Relaxed structures from a DFT study of the Σ5 (310)[001] symmetric tilt grain boundary in rock-salt HfN

They can include metastable forms and reference structures, such as a clean host or a free molecule. Learned potentials proposed many of the starting structures, and made any amorphous part.

One form of the boundary (34 Hf and 34 N atoms), relaxed in r2SCAN:
68
Lattice="4.5253 0 0 0 7.1552 0 0 0 25.7442" pbc="T T T"
Hf 2.263 5.411 0.01
Hf 0 3.247 0.704
N 2.263 3.27 0.736
Hf 2.263 1.138 1.419
N 0 1.138 1.46
Hf 0 6.119 2.081
N 2.263 6.104 2.13
N 0 3.992 2.935
Hf 2.263 3.988 2.936
N 2.263 1.869 3.637
Hf 0 1.812 3.674
Hf 2.263 6.866 4.146
N 0 6.827 4.157
N 2.263 4.791 5.057
Hf 0 4.875 5.226
N 0 2.553 5.739
Hf 2.263 2.622 5.803
Hf 2.263 5.94 7.059
N 0 6.053 7.114
Hf 0 1.266 7.572
N 2.263 1.168 7.775
N 0 3.157 8.714
Hf 2.263 3.23 8.699
Hf 0 5.326 9.186
N 2.263 5.386 9.266
N 0 0.349 9.908
Hf 2.263 0.342 9.898
Hf 0 2.46 10.772
N 2.263 2.452 10.753
N 0 4.636 11.409
Hf 2.263 4.65 11.45
N 2.263 6.778 12.105
Hf 0 6.751 12.163
Hf 2.263 1.744 12.882
N 0 1.758 12.863
Hf 0 3.909 13.576
N 2.263 3.885 13.608
N 0 6.017 14.332
Hf 2.263 6.017 14.291
Hf 0 1.036 14.953
N 2.263 1.051 15.002
N 0 3.163 15.808
Hf 2.263 3.167 15.808
Hf 0 5.343 16.546
N 2.263 5.286 16.509
N 0 0.328 17.029
Hf 2.263 0.289 17.018
N 2.263 2.364 17.929
Hf 0 2.281 18.098
N 0 4.603 18.611
Hf 2.263 4.533 18.675
Hf 2.263 1.215 19.931
N 0 1.102 19.986
Hf 0 5.889 20.444
N 2.263 5.987 20.647
Hf 2.263 3.925 21.571
N 0 3.998 21.587
Hf 0 1.829 22.058
N 2.263 1.769 22.138
N 0 6.806 22.78
Hf 2.263 6.813 22.77
Hf 0 4.695 23.644
N 2.263 4.703 23.625
N 0 2.519 24.281
Hf 2.263 2.505 24.322
Hf 0 0.405 25.035
N 2.263 0.377 24.977
N 0 5.398 25.735

One form of the boundary (68 Hf and 68 N atoms), relaxed in r2SCAN:
136
Lattice="4.5253 7.1552 0 -4.5253 7.1552 0 0 0 25.8462" pbc="T T T"
Hf -2.263 5.23 0.01
Hf -0.012 3.073 0.692
Hf 0.012 10.229 0.692
N 2.263 10.242 0.694
N -2.263 10.258 0.721
N -0.002 0.949 1.443
Hf -2.263 8.134 1.432
N 0.002 8.104 1.443
Hf 2.263 8.135 1.428
Hf -0.018 5.917 2.125
N -2.263 5.95 2.102
N 2.263 5.958 2.103
Hf 0.018 13.072 2.125
Hf -2.263 3.793 2.843
N 0.01 3.807 2.877
Hf 2.263 3.824 2.935
N -0.01 10.962 2.877
N 2.263 8.809 3.588
Hf 0.012 1.685 3.694
Hf -0.012 8.84 3.694
N -2.263 8.908 3.676
Hf -2.263 6.769 4.117
Hf 2.263 6.637 4.174
N -0.001 6.652 4.16
N 0.001 13.807 4.16
N 2.263 4.688 5.097
Hf -0.289 4.795 5.445
Hf 0.289 11.951 5.445
N 0.006 2.444 5.743
N -0.006 9.6 5.743
Hf 2.263 9.397 5.765
Hf -2.263 9.765 5.778
N -2.263 4.213 6.602
Hf 2.263 6.185 7.107
N -0.008 6.222 7.189
Hf -2.263 6.307 7.224
N 0.008 13.377 7.189
Hf 0.016 1.36 7.693
Hf -0.016 8.515 7.693
N 2.263 8.41 7.829
N -2.263 8.49 7.812
Hf 2.263 10.565 8.579
N -0.024 3.343 8.719
Hf -2.263 10.514 8.731
N 0.024 10.498 8.719
N -2.263 5.526 9.33
Hf 0.024 5.488 9.264
N 2.263 5.544 9.277
Hf -0.024 12.643 9.264
N 0.001 0.515 9.969
Hf -2.263 7.685 9.999
N -0.001 7.67 9.969
Hf 2.263 7.667 9.957
Hf -0.002 2.63 10.797
N -2.263 9.799 10.777
Hf 0.002 9.785 10.797
N 2.263 9.796 10.768
Hf -2.263 4.806 11.479
N 0.001 4.799 11.457
Hf 2.263 4.805 11.475
N -0.001 11.954 11.457
N -2.263 6.94 12.175
Hf 0.003 6.925 12.184
N 2.263 6.95 12.17
Hf -0.003 14.08 12.184
N -0.004 1.912 12.917
Hf -2.263 9.085 12.898
N 0.004 9.067 12.917
Hf 2.263 9.08 12.933
N -2.263 4.069 13.617
Hf -0.012 4.082 13.615
N 2.263 4.053 13.644
Hf 0.012 11.237 13.615
Hf -2.263 6.175 14.351
N -0.002 6.206 14.366
Hf 2.263 6.176 14.356
N 0.002 13.361 14.366
Hf -0.018 1.238 15.048
N -2.263 8.352 15.026
Hf 0.018 8.393 15.048
N 2.263 8.36 15.025
N 0.01 3.348 15.8
N -0.01 10.504 15.8
Hf 2.263 10.518 15.766
Hf -2.263 10.486 15.858
N -2.263 5.501 16.511
N 2.263 5.402 16.599
Hf 0.012 5.47 16.617
Hf -0.012 12.625 16.617
Hf 2.263 7.541 17.04
N -0.001 0.503 17.083
Hf -2.263 7.674 17.098
N 0.001 7.658 17.083
N -2.263 9.622 18.02
Hf -0.289 2.36 18.368
Hf 0.289 9.515 18.368
Hf 2.263 4.546 18.701
N 0.006 4.711 18.666
Hf -2.263 4.913 18.688
N -0.006 11.866 18.666
N 2.263 10.097 19.525
Hf -2.263 8.125 20.03
N -0.008 0.933 20.112
Hf 2.263 8.003 20.147
N 0.008 8.088 20.112
Hf 0.016 5.795 20.616
Hf -0.016 12.95 20.616
N 2.263 5.82 20.735
N -2.263 5.9 20.752
Hf -2.263 3.745 21.502
N -0.024 3.812 21.642
N 0.024 10.967 21.642
Hf 2.263 3.796 21.654
Hf 0.024 1.668 22.187
N -2.263 8.766 22.2
Hf -0.024 8.823 22.187
N 2.263 8.785 22.253
Hf -2.263 6.644 22.88
N 0.001 6.64 22.892
Hf 2.263 6.625 22.922
N -0.001 13.795 22.892
N -2.263 4.515 23.692
Hf -0.002 4.525 23.72
N 2.263 4.511 23.7
Hf 0.002 11.68 23.72
N 0.001 2.356 24.38
Hf -2.263 9.505 24.398
N -0.001 9.512 24.38
Hf 2.263 9.504 24.403
Hf 0.003 0.23 25.107
N -2.263 7.361 25.093
Hf -0.003 7.385 25.107
N 2.263 7.37 25.098
N -0.004 5.243 25.84
Hf 2.263 5.226 25.821
N 0.004 12.399 25.84

One form of the boundary (34 Hf and 34 N atoms), relaxed in r2SCAN:
68
Lattice="4.5253 0 0 0 7.1552 0 0 0 26.9566" pbc="T T T"
N 1.131 0 0.01
Hf 3.394 0 0.01
N 3.394 4.995 0.687
Hf 1.131 5.015 0.77
N 1.131 2.857 1.438
Hf 3.394 2.877 1.478
Hf 1.131 0.718 2.107
N 3.394 0.727 2.163
Hf 3.394 5.704 2.849
N 1.131 5.714 2.922
N 3.394 3.567 3.597
Hf 1.131 3.49 3.681
N 1.131 1.414 4.274
Hf 3.394 1.357 4.274
Hf 1.131 6.494 4.911
N 3.394 6.453 5.061
N 1.131 4.391 5.687
Hf 3.394 4.4 5.691
Hf 1.131 4.4 7.806
N 3.394 4.391 7.811
N 1.131 6.453 8.437
Hf 3.394 6.494 8.587
Hf 1.131 1.357 9.224
N 3.394 1.414 9.224
Hf 3.394 3.49 9.817
N 1.131 3.567 9.9
Hf 1.131 5.704 10.648
N 3.394 5.714 10.575
N 1.131 0.727 11.335
Hf 3.394 0.718 11.391
Hf 1.131 2.877 12.019
N 3.394 2.857 12.059
Hf 3.394 5.015 12.728
N 1.131 4.995 12.811
Hf 1.131 0 13.488
N 3.394 0 13.488
Hf 3.394 2.14 14.248
N 1.131 2.16 14.165
N 3.394 4.298 14.917
Hf 1.131 4.279 14.957
N 1.131 6.428 15.641
Hf 3.394 6.437 15.585
Hf 1.131 1.451 16.328
N 3.394 1.442 16.401
N 1.131 3.588 17.076
Hf 3.394 3.665 17.159
N 3.394 5.741 17.752
Hf 1.131 5.798 17.752
Hf 3.394 0.661 18.389
N 1.131 0.702 18.539
Hf 1.131 2.755 19.17
N 3.394 2.764 19.165
N 1.131 2.764 21.289
Hf 3.394 2.755 21.285
N 3.394 0.702 21.915
Hf 1.131 0.661 22.065
N 1.131 5.741 22.702
Hf 3.394 5.798 22.702
Hf 1.131 3.665 23.295
N 3.394 3.588 23.379
N 1.131 1.442 24.054
Hf 3.394 1.451 24.127
N 3.394 6.428 24.813
Hf 1.131 6.437 24.869
N 1.131 4.298 25.538
Hf 3.394 4.279 25.498
Hf 1.131 2.14 26.206
N 3.394 2.16 26.289

One form of the boundary (34 Hf and 34 N atoms), relaxed in r2SCAN:
68
Lattice="4.5253 0 0 0 7.1552 0 0 0 26.6741" pbc="T T T"
N 1.131 5.673 0.058
Hf 3.394 5.661 0.063
Hf 1.131 3.536 0.768
N 3.394 3.559 0.809
N 1.131 1.328 1.445
Hf 3.394 1.374 1.414
Hf 1.131 6.389 2.281
N 3.394 6.404 2.277
Hf 3.394 4.202 3.008
N 1.131 4.283 2.963
Hf 1.131 2.13 3.458
N 3.394 2.06 3.471
N 1.131 0.009 4.475
Hf 3.394 0.118 4.511
N 3.394 4.999 5.123
Hf 1.131 4.877 5.153
Hf 1.131 1.402 6.335
N 3.394 1.382 6.32
Hf 3.394 3.596 6.806
N 1.131 3.605 6.905
Hf 3.394 0.813 8.396
N 1.131 0.891 8.395
N 3.394 2.926 9.039
Hf 1.131 3.086 9.02
Hf 3.394 5.069 9.818
N 1.131 5.065 9.902
Hf 1.131 0.022 10.419
N 3.394 0.065 10.537
N 1.131 2.218 11.219
Hf 3.394 2.219 11.199
N 3.394 4.349 11.932
Hf 1.131 4.356 12.005
N 1.131 6.545 12.611
Hf 3.394 6.502 12.645
Hf 1.131 1.495 13.4
N 3.394 1.482 13.395
N 1.131 3.596 14.146
Hf 3.394 3.619 14.105
Hf 1.131 5.781 14.751
N 3.394 5.827 14.782
N 1.131 0.751 15.614
Hf 3.394 0.766 15.618
N 3.394 2.872 16.3
Hf 1.131 2.953 16.345
Hf 3.394 5.025 16.795
N 1.131 5.095 16.808
Hf 1.131 7.037 17.848
N 3.394 7.146 17.812
N 1.131 2.156 18.46
Hf 3.394 2.278 18.49
N 1.131 5.774 19.657
Hf 3.394 5.753 19.672
Hf 1.131 3.559 20.143
N 3.394 3.55 20.242
Hf 1.131 6.342 21.733
N 3.394 6.264 21.732
Hf 3.394 4.069 22.357
N 1.131 4.23 22.376
Hf 1.131 2.087 23.156
N 3.394 2.09 23.239
Hf 3.394 7.134 23.756
N 1.131 7.09 23.874
Hf 1.131 4.936 24.536
N 3.394 4.937 24.556
N 1.131 2.806 25.269
Hf 3.394 2.799 25.342
N 3.394 0.61 25.949
Hf 1.131 0.653 25.982

The cleaved cell (68 Hf and 68 N atoms, net moment 3.3 μB), relaxed in r2SCAN with forces of up to 0.13 eV/Å left:
136
Lattice="4.5253 7.1552 0 -4.5253 7.1552 0 0 0 38.8462" pbc="T T F"
N 0.003 2.086 7.297
N -0.003 9.242 7.297
Hf -2.262 9.193 7.38
Hf 2.263 9.192 7.381
N -2.262 4.093 7.894
N 2.263 4.089 7.906
Hf -0.007 4.084 8.084
Hf 0.007 11.239 8.084
Hf -2.262 6.144 8.699
Hf 2.263 6.145 8.698
N 0.003 6.188 8.703
N -0.002 13.343 8.703
Hf 0.002 1.111 9.271
Hf -0.001 8.266 9.271
N -2.262 8.38 9.321
N 2.263 8.375 9.325
N 0 3.368 10.073
Hf -2.262 10.524 10.138
N 0.001 10.523 10.073
Hf 2.263 10.524 10.128
N -2.262 5.538 10.808
N 2.263 5.538 10.806
Hf 0.005 5.513 10.89
Hf -0.004 12.668 10.89
N 0.001 0.515 11.505
Hf -2.262 7.694 11.46
N 0 7.67 11.505
Hf 2.263 7.695 11.458
Hf 0.002 2.655 12.219
Hf -0.001 9.811 12.219
N -2.262 9.794 12.292
N 2.263 9.796 12.287
Hf -2.262 4.804 12.944
Hf 2.263 4.798 12.944
N 0.002 4.793 13
N -0.001 11.948 13
N 2.263 6.944 13.659
N -2.262 6.952 13.654
Hf 0.003 6.95 13.678
Hf -0.002 14.105 13.678
N 0.003 1.953 14.361
Hf -2.262 9.09 14.416
N -0.002 9.108 14.361
Hf 2.263 9.089 14.42
N -2.262 4.09 15.09
Hf -0.012 4.099 15.103
N 2.263 4.075 15.116
Hf 0.013 11.254 15.103
Hf -2.262 6.198 15.836
Hf 2.263 6.193 15.837
N -0.001 6.219 15.857
N 0.002 13.374 15.857
Hf -0.019 1.247 16.517
N -2.262 8.377 16.52
Hf 0.02 8.402 16.517
N 2.263 8.383 16.506
N 0.005 3.354 17.304
Hf -2.262 10.507 17.329
N -0.004 10.509 17.304
Hf 2.263 10.543 17.252
N -2.262 5.518 18.008
N 2.263 5.415 18.1
Hf 0.016 5.497 18.1
Hf -0.015 12.652 18.1
Hf 2.263 7.561 18.501
Hf -2.262 7.686 18.547
N -0.003 0.522 18.563
N 0.004 7.677 18.563
N -2.262 9.633 19.496
Hf -0.308 2.402 19.806
Hf 0.308 9.558 19.806
N 0.004 4.746 20.149
N -0.004 11.901 20.149
Hf 2.263 4.542 20.214
Hf -2.262 4.95 20.191
N 2.263 10.149 21.002
Hf -2.262 8.314 21.481
N 0.002 1.016 21.575
Hf 2.263 8.081 21.641
N -0.001 8.172 21.575
Hf 0.016 5.847 22.106
Hf -0.015 13.002 22.106
N 2.263 5.88 22.196
N -2.262 5.953 22.227
Hf -2.262 3.792 22.994
N -0.025 3.885 23.132
Hf 2.263 3.858 23.121
N 0.026 11.04 23.132
Hf 0.017 1.728 23.66
N -2.262 8.825 23.704
N 2.263 8.846 23.735
Hf -0.017 8.883 23.66
Hf -2.262 6.7 24.33
N -0.003 6.706 24.396
Hf 2.263 6.686 24.37
N 0.004 13.861 24.396
N -2.262 4.586 25.19
Hf -0.007 4.593 25.199
N 2.263 4.577 25.211
Hf 0.008 11.748 25.199
N 0 2.422 25.82
N 0.001 9.577 25.82
Hf -2.262 9.564 25.897
Hf 2.263 9.564 25.884
N -2.262 7.395 26.506
N 2.263 7.408 26.522
Hf -0.001 0.304 26.624
Hf 0.001 7.46 26.624
N -0.003 5.307 27.339
N 0.003 12.462 27.339
Hf -2.262 5.327 27.386
Hf 2.263 5.327 27.378
Hf 0.001 3.132 27.967
N -2.262 10.33 28.043
Hf 0 10.287 27.967
N 2.263 10.327 28.027
Hf -2.262 8.153 28.687
Hf 2.263 8.154 28.701
N 0.001 0.99 28.757
N -0.001 8.146 28.757
N -2.262 6.014 29.526
N 2.263 6.01 29.516
Hf -0.001 5.898 29.557
Hf 0.001 13.053 29.557
Hf -2.262 3.774 30.136
N 0.002 3.821 30.147
Hf 2.263 3.784 30.147
N -0.001 10.976 30.147
Hf -0.003 1.709 30.74
Hf 0.004 8.864 30.74
N -2.262 8.871 30.923
N 2.263 8.874 30.938
Hf -2.262 6.825 31.461
Hf 2.263 6.825 31.464
N -0.001 6.877 31.549
N 0.001 14.032 31.549

The cleaved cell (68 Hf and 68 N atoms, net moment 3.2 μB), relaxed in r2SCAN with forces of up to 0.10 eV/Å left:
136
Lattice="4.5253 7.1552 0 -4.5253 7.1552 0 0 0 38.8462" pbc="T T F"
N -0.003 6.374 7.293
N 0.004 13.529 7.293
Hf -2.262 6.326 7.38
Hf 2.263 6.327 7.385
N -2.262 8.373 7.908
N 2.263 8.383 7.895
Hf -0.002 1.213 8.093
Hf 0.003 8.368 8.093
N -0.003 3.326 8.689
Hf -2.262 10.439 8.698
Hf 2.263 10.435 8.689
N 0.004 10.481 8.689
Hf 0.006 5.404 9.278
N -2.262 5.512 9.328
N 2.263 5.505 9.338
Hf -0.005 12.559 9.278
N 0.001 0.493 10.081
N -0.001 7.649 10.081
Hf -2.262 7.659 10.139
Hf 2.263 7.658 10.127
N -2.262 9.827 10.808
N 2.263 9.831 10.808
Hf 0.003 2.639 10.87
Hf -0.002 9.794 10.87
Hf -2.262 4.827 11.463
N 0.002 4.8 11.527
Hf 2.263 4.823 11.462
N -0.001 11.955 11.527
Hf 0.004 6.952 12.212
Hf -0.004 14.107 12.212
N -2.262 6.92 12.297
N 2.263 6.906 12.305
N 0.004 1.934 12.99
Hf -2.262 9.086 12.956
N -0.003 9.089 12.99
Hf 2.263 9.086 12.971
N -2.262 4.081 13.649
Hf -0.014 4.083 13.689
N 2.263 4.06 13.675
Hf 0.015 11.238 13.689
Hf -2.262 6.178 14.43
N -0.002 6.216 14.399
Hf 2.263 6.172 14.447
N 0.003 13.372 14.399
Hf -0.022 1.245 15.113
N -2.262 8.364 15.08
Hf 0.022 8.4 15.113
N 2.263 8.374 15.064
Hf 2.263 10.522 15.84
N 0.008 3.352 15.869
Hf -2.262 10.499 15.904
N -0.007 10.507 15.869
N -2.262 5.52 16.574
N 2.263 5.407 16.673
Hf 0.01 5.476 16.671
Hf -0.009 12.631 16.671
Hf 2.263 7.553 17.089
N -0.003 0.511 17.15
Hf -2.262 7.694 17.157
N 0.003 7.666 17.15
N -2.262 9.636 18.088
Hf -0.304 2.38 18.421
Hf 0.304 9.535 18.421
N 0.007 4.72 18.731
Hf -2.262 4.925 18.736
N -0.007 11.875 18.731
Hf 2.263 4.554 18.751
N 2.263 10.112 19.591
Hf -2.262 8.117 20.105
N -0.008 0.945 20.168
Hf 2.263 8.026 20.224
N 0.009 8.1 20.168
Hf 0.021 5.813 20.672
Hf -0.02 12.968 20.672
N 2.263 5.832 20.786
N -2.262 5.917 20.807
Hf -2.262 3.77 21.564
N -0.02 3.827 21.702
Hf 2.263 3.818 21.721
N 0.021 10.982 21.702
N -2.262 8.786 22.239
Hf 0.024 1.685 22.254
Hf -0.024 8.84 22.254
N 2.263 8.801 22.306
Hf -2.262 6.662 22.948
N 0.001 6.66 22.949
N 0 13.815 22.949
Hf 2.263 6.64 22.981
N -2.262 4.53 23.763
N 2.263 4.527 23.77
Hf -0.008 4.554 23.782
Hf 0.009 11.709 23.782
Hf -2.262 9.506 24.431
Hf 2.263 9.512 24.437
N -0.002 2.384 24.465
N 0.002 9.539 24.465
Hf 0 0.241 25.168
N -2.262 7.376 25.168
Hf 0 7.396 25.168
N 2.263 7.394 25.178
N -0.004 5.246 25.876
Hf 2.263 5.247 25.891
Hf -2.262 5.255 25.917
N 0.005 12.401 25.876
Hf -0.001 3.099 26.635
N -2.262 10.238 26.561
N 2.263 10.235 26.551
Hf 0.001 10.254 26.635
N 0.001 0.962 27.335
N 0 8.117 27.335
Hf -2.262 8.138 27.393
Hf 2.263 8.137 27.399
Hf 0 5.961 27.965
N 2.263 5.983 28.044
Hf 0.001 13.116 27.965
N -2.262 5.985 28.063
Hf -2.262 3.812 28.71
Hf 2.263 3.812 28.73
N -0.001 3.81 28.774
N 0.002 10.965 28.774
N -2.262 8.817 29.522
N 2.263 8.826 29.532
Hf 0.003 1.555 29.578
Hf -0.002 8.71 29.578
Hf -2.262 6.597 30.163
N 0.001 6.633 30.155
Hf 2.263 6.591 30.161
N 0 13.788 30.155
Hf 0.006 4.527 30.765
Hf -0.005 11.682 30.765
N -2.262 4.533 30.94
N 2.263 4.54 30.961
Hf -2.262 9.639 31.469
Hf 2.263 9.636 31.471
N -0.004 2.531 31.553
N 0.005 9.686 31.553

The cleaved cell (20 Hf and 20 N atoms), relaxed in r2SCAN:
40
Lattice="4.5253 0 0 0 7.1552 0 0 0 27.3103" pbc="T T F"
N 4.523 4.867 6.922
Hf 2.26 4.915 7.001
N 2.26 2.872 7.541
Hf 4.523 2.871 7.723
Hf 2.26 0.803 8.323
N 4.523 0.758 8.304
N 2.26 5.72 8.945
Hf 4.523 5.849 8.912
N 4.523 3.592 9.697
Hf 2.26 3.58 9.777
N 2.26 1.413 10.412
Hf 4.523 1.439 10.501
Hf 2.26 6.422 11.094
N 4.523 6.43 11.138
Hf 4.523 4.279 11.826
N 2.26 4.328 11.919
Hf 2.26 2.155 12.558
N 4.523 2.166 12.638
Hf 4.523 0.007 13.269
N 2.26 7.152 13.302
Hf 2.26 5.013 14.042
N 4.523 5.024 14.008
N 2.26 2.855 14.672
Hf 4.523 2.866 14.752
N 4.523 0.692 15.392
Hf 2.26 0.741 15.485
N 2.26 5.746 16.173
Hf 4.523 5.754 16.216
Hf 2.26 3.582 16.81
N 4.523 3.608 16.898
Hf 4.523 1.44 17.533
N 2.26 1.429 17.613
Hf 2.26 6.327 18.398
N 4.523 6.456 18.365
Hf 4.523 4.218 18.988
N 2.26 4.262 19.006
Hf 2.26 2.15 19.588
N 4.523 2.149 19.769
Hf 4.523 0.106 20.309
N 2.26 0.154 20.388
